Relaxed structures from a DFT study of anatase TiO2 with 1 Al for Ti and 1 Ta for Ti in 8 formula units; lowest arrangement found, stress-free

They can include metastable forms, forms that only their symmetry keeps from distorting, and reference structures, such as a clean host or a free molecule. Many lattices were held, and may come from another functional. Learned potentials proposed many of the starting structures, and made any amorphous part.

A crystal, started in the anatase structure (AlTaTi6O16), loosely relaxed in PBEsol with the lattice free:
{"group": "Cm", "cell": {"a": 7.563, "b": 7.533, "c": 9.571, "beta": 90.05}, "sites": [["Al", "2a", 0.0017, 0, 0.4895], ["O", "2a", 0.0019, 0, 0.6933], ["O", "2a", 0.0023, 0, 0.2896], ["O", "2a", 0.0052, 0.5, 0.2861], ["O", "2a", 0.0058, 0.5, 0.6999], ["O", "2a", 0.2509, 0, 0.9518], ["O", "2a", 0.2525, 0, 0.5321], ["O", "2a", 0.2541, 0.5, 0.9516], ["O", "2a", 0.2546, 0.5, 0.5346], ["O", "4b", 0.0029, 0.2499, 0.0382], ["O", "4b", 0.0031, 0.2478, 0.4526], ["O", "4b", 0.2532, 0.2499, 0.2033], ["O", "4b", 0.2541, 0.2524, 0.7869], ["Ta", "2a", 0.2528, 0, 0.7389], ["Ti", "2a", 0.0086, 0.5, 0.4864], ["Ti", "2a", 0.2554, 0.5, 0.737], ["Ti", "4b", 0.003, 0.2461, 0.2503], ["Ti", "4b", 0.2527, 0.2541, 0.002]]}

A crystal, started in the anatase structure (AlTaTi6O16), relaxed in PBEsol with the lattice free:
{"group": "P-42m", "cell": {"a": 5.327, "c": 9.596}, "sites": [["Al", "1d", 0.5, 0.5, 0], ["O", "2g", 0, 0, 0.2087], ["O", "2h", 0.5, 0.5, 0.204], ["O", "4m", 0, 0.5, 0.2935], ["O", "4n", 0.2513, 0.2513, 0.4573], ["O", "4n", 0.2545, 0.2545, 0.0422], ["Ta", "1a", 0, 0, 0], ["Ti", "2f", 0, 0.5, 0.5], ["Ti", "4n", 0.2567, 0.2567, 0.251]]}

A crystal, started in the anatase structure (AlTaTi6O16), relaxed in r2SCAN+rVV10 with the lattice free:
{"group": "P-42m", "cell": {"a": 5.33, "c": 9.559}, "sites": [["Al", "1d", 0.5, 0.5, 0], ["O", "2g", 0, 0, 0.2091], ["O", "2h", 0.5, 0.5, 0.2035], ["O", "4m", 0, 0.5, 0.2926], ["O", "4n", 0.2514, 0.2514, 0.4576], ["O", "4n", 0.2548, 0.2548, 0.041], ["Ta", "1a", 0, 0, 0], ["Ti", "2f", 0, 0.5, 0.5], ["Ti", "4n", 0.2569, 0.2569, 0.2504]]}

A crystal, started in the anatase structure (AlTaTi6O16), relaxed in LDA with the lattice free:
{"group": "P-42m", "cell": {"a": 5.288, "c": 9.511}, "sites": [["Al", "1d", 0.5, 0.5, 0], ["O", "2g", 0, 0, 0.2094], ["O", "2h", 0.5, 0.5, 0.2045], ["O", "4m", 0, 0.5, 0.2933], ["O", "4n", 0.2513, 0.2513, 0.4578], ["O", "4n", 0.255, 0.255, 0.042], ["Ta", "1a", 0, 0, 0], ["Ti", "2f", 0, 0.5, 0.5], ["Ti", "4n", 0.2566, 0.2566, 0.2512]]}
